Relaxed crystal structures

Co8Zn (I4/mmm), relaxed in r2SCAN:
{"group": "I4/mmm", "cell": {"a": 7.481, "c": 3.556}, "sites": [["Co", "8h", 0.3284, 0.3284, 0], ["Co", "8i", 0.3381, 0, 0], ["Zn", "2a", 0, 0, 0]]}

Co7Zn (P-6m2), relaxed in r2SCAN:
{"group": "P-6m2", "cell": {"a": 5.003, "c": 4.039}, "sites": [["Zn", "1a", 0, 0, 0], ["Co", "3j", 0.4991, 0.5009, 0], ["Co", "1f", "2/3", "1/3", 0.5], ["Co", "3k", 0.1694, 0.8306, 0.5]]}

TiCoPt (P4/nmm), relaxed in r2SCAN:
{"group": "P4/nmm", "origin": 2, "cell": {"a": 3.179, "c": 8.552}, "sites": [["Co", "2c", 0.25, 0.25, 0.0703], ["Ti", "2c", 0.25, 0.25, 0.7541], ["Pt", "2c", 0.25, 0.25, 0.3921]]}
